Relaxed crystal structures

Cs2Ca(SeO3)2 (R-3m), relaxed in r2SCAN+rVV10:
{"group": "R-3m", "cell": {"a": 5.886, "c": 20.646}, "sites": [["Cs", "6c", 0, 0, 0.1983], ["Ca", "3a", 0, 0, 0], ["Se", "6c", 0, 0, 0.3711], ["O", "18h", 0.1518, 0.8482, 0.5948]]}

CaO (P63/mmc), relaxed in r2SCAN+rVV10:
{"group": "P6_3/mmc", "cell": {"a": 3.351, "c": 16.852}, "sites": [["O", "2a", 0, 0, 0], ["Ca", "4f", "1/3", "2/3", 0.0823], ["O", "4f", "2/3", "1/3", 0.1644], ["Ca", "2b", 0, 0, 0.25]]}
